Relaxed surfaces of UO5Pb2 (P21/c)

Miller indices refer to the conventional cell with roughly a = 8.2 Å, b = 5.8 Å, c = 11.5 Å, beta = 110.8°. A slab's termination, or an adsorbate's site, needn't be the most stable one. Unless it was free, the lattice is the bulk crystal's, which may come from another functional.

A (21-1) slab (80 O, 32 Pb and 16 U atoms), relaxed in r2SCAN+rVV10:
128
Lattice="12.9622 0 0 -5.4458 11.9688 0 0 0 28.06" pbc="T T F"
O 7.996 2.581 7.882
O 10.728 3.858 7.867
O 5.184 8.598 7.864
O 5.57 11.727 7.99
O 8.015 9.815 8.086
O 7.922 5.605 8.447
O 2.512 5.759 8.394
O 1.517 10.357 8.467
O -0.986 11.736 8.485
Pb -0.976 5.626 8.719
Pb 8.779 0.127 8.788
O 4.621 3.946 8.792
Pb 11.961 1.822 8.864
Pb 2.967 8.409 8.89
U 6.176 9.963 8.904
U 8.975 3.856 8.97
U 2.553 4.018 9.027
Pb 5.81 6.14 8.996
U -0.379 10.018 9.009
Pb 9.018 7.873 9.112
Pb -3.498 11.664 9.183
Pb 5.872 2.11 9.259
O 0.441 4.093 9.414
O 0.122 8.229 9.388
O 2.611 2.212 9.572
O -2.372 9.733 9.708
O 10.027 2.044 9.901
O 4.307 10.141 9.947
O 6.93 8.21 10.062
O 10.142 5.221 10.154
O 7.147 11.37 10.238
O 7.469 3.51 10.351
O 7.845 0.41 11.098
O 2.822 4.531 11.103
O -0.05 10.58 11.113
O 3.24 7.553 11.158
O 5.595 5.789 11.426
O 5.275 1.681 11.627
O -0.168 1.834 11.631
O 9.423 7.775 11.6
O -3.324 11.896 11.662
O -0.859 6.47 11.758
Pb 9.615 1.954 12.225
Pb 0.333 4.237 12.198
Pb 0.879 8.126 12.196
U 12.925 0.031 12.281
Pb 3.173 2.095 12.299
U -2.715 5.98 12.268
Pb -2.24 9.98 12.302
U 3.727 6.012 12.366
Pb 7.163 7.73 12.35
Pb 4.3 9.899 12.43
U 0.994 11.96 12.397
Pb 6.612 3.902 12.51
O 10.793 0.067 12.674
O 10.984 4.163 12.805
O 8.383 5.503 12.766
O 7.645 10.176 12.882
O 2.185 10.3 13.095
O 1.87 6.268 13.275
O 4.222 4.473 13.543
O 7.435 1.328 13.736
O -0.448 11.586 13.663
O 4.585 7.42 13.755
O 0.379 0.624 14.305
O -2.471 6.716 14.324
O -0.033 8.427 14.397
O 0.742 3.571 14.517
O 3.094 1.776 14.785
O -2.666 9.713 14.965
O 4.835 9.836 15.178
O 9.543 2.541 15.294
O 6.943 3.881 15.255
O 7.134 7.977 15.386
Pb -1.648 4.141 15.55
Pb 8.181 10.114 15.63
Pb 10.764 0.314 15.71
U 1.237 2.031 15.694
U -1.476 8.053 15.663
U 7.679 2.063 15.792
Pb 1.791 5.949 15.761
Pb 8.312 6.09 15.835
U 5.002 8.013 15.779
Pb 1.759 10.033 15.758
Pb 4.631 3.807 15.862
Pb -1.361 11.886 15.864
O 5.823 1.574 16.302
O 5.133 6.209 16.429
O -0.311 6.363 16.433
O 2.842 8.117 16.398
O 8.503 0.269 16.46
O -0.631 2.255 16.634
O 1.725 0.491 16.902
O -0.432 9.432 16.947
O 2.142 3.513 16.957
O -2.881 7.634 16.962
O 10.458 4.533 17.709
O 5.334 8.643 17.822
O 7.784 2.822 17.906
O 5.551 11.803 17.998
O 8.174 9.871 18.113
O 7.899 5.999 18.159
O 1.89 10.279 18.352
O 2.353 5.832 18.488
O 4.523 3.951 18.646
O -0.604 11.784 18.672
Pb -0.908 5.934 18.801
Pb 8.908 0.171 18.948
Pb 3.017 8.349 18.877
U 2.411 4.026 19.033
Pb -0.845 1.904 19.064
U 8.951 4.188 19.09
U -0.103 9.995 19.051
Pb 5.965 6.222 19.196
U 6.305 10.049 19.156
Pb -3.449 11.603 19.17
Pb 5.94 2.418 19.341
O 0.344 4.097 19.268
Pb 9.147 7.917 19.272
O 10.004 2.439 19.613
O 0.505 8.276 19.575
O -1.998 9.656 19.593
O 2.453 2.285 19.666
O 4.466 10.198 19.974
O 6.911 8.286 20.07
O 7.199 4.185 20.193
O 9.931 5.463 20.178
O 7.296 11.415 20.196

A (001) slab (40 O, 16 Pb and 8 U atoms), relaxed in r2SCAN+rVV10 with the first 36 atoms held:
64
Lattice="5.7516 0 0 0 8.2114 0 0 0 35.8055" pbc="T T F"
Pb 2.608 2.153 11.634
O 1.071 7.947 11.561
Pb 5.484 4.155 13.197
O 3.947 6.572 13.271
O 4.063 1.909 13.523
Pb 5.734 8.15 13.534
O 1.409 2.57 13.869
O 1.293 5.896 14.181
O 2.227 0.13 15.138
U 2.876 2.202 15.159
O 3.525 4.274 15.18
U 2.876 6.307 15.159
O 4.459 6.719 16.137
O 4.342 1.834 16.449
O 1.689 2.494 16.796
Pb 0.018 4.465 16.784
O 1.805 6.043 17.048
Pb 0.268 0.249 17.121
Pb 3.144 2.251 18.684
O 4.681 4.668 18.758
O 4.565 0.005 19.01
Pb 2.893 6.246 19.021
O 1.467 0.666 19.356
O 1.583 3.992 19.668
U 0 0.298 20.646
U 0 4.404 20.646
O 0.649 6.437 20.626
O 5.103 2.37 20.667
O 4.168 4.815 21.625
O 4.285 8.141 21.937
O 1.187 0.591 22.283
Pb 2.858 2.561 22.272
O 1.071 4.139 22.535
Pb 2.608 6.556 22.608
Pb 5.484 0.347 24.172
O 3.947 2.764 24.245
Pb 2.798 2.023 7.802
Pb 3.172 6.09 7.789
O 4.483 0.542 8.143
O 4.347 3.661 8.129
O 1.492 4.637 8.406
O 1.572 7.615 8.727
O 0.928 2.059 9.521
O 4.803 6.181 9.461
U 5.73 4.102 9.58
U 5.725 0.036 9.683
O 4.247 0.445 10.892
O 4.335 3.66 10.948
O 1.117 4.515 11.237
Pb 2.836 6.377 11.301
Pb 5.712 4.334 24.505
O 3.993 6.196 24.568
O 1.371 2.055 24.914
O 1.459 7.051 24.857
U 2.849 2.463 26.122
U 2.855 6.609 26.226
O 3.804 0.441 26.284
O 1.928 4.531 26.345
O 4.448 3.096 27.078
O 4.368 6.074 27.4
O 1.607 1.958 27.662
O 1.472 7.05 27.677
Pb 5.674 0.476 28.004
Pb 0.296 4.621 28.017
